Relaxed crystal structures

ScHf4TaGe4 (P4/m), relaxed in PBEsol:
{"group": "P4/m", "cell": {"a": 6.977, "c": 3.706}, "sites": [["Sc", "1a", 0, 0, 0], ["Hf", "4k", 0.181, 0.3383, 0.5], ["Ta", "1c", 0.5, 0.5, 0], ["Ge", "4j", 0.1286, 0.633, 0]]}

Sc4GeS2 (R-3m), relaxed in r2SCAN:
{"group": "R-3m", "cell": {"a": 3.679, "c": 36.099}, "sites": [["Ge", "3a", 0, 0, 0], ["Sc", "6c", 0, 0, 0.1311], ["Sc", "6c", 0, 0, 0.3777], ["S", "6c", 0, 0, 0.2446]]}
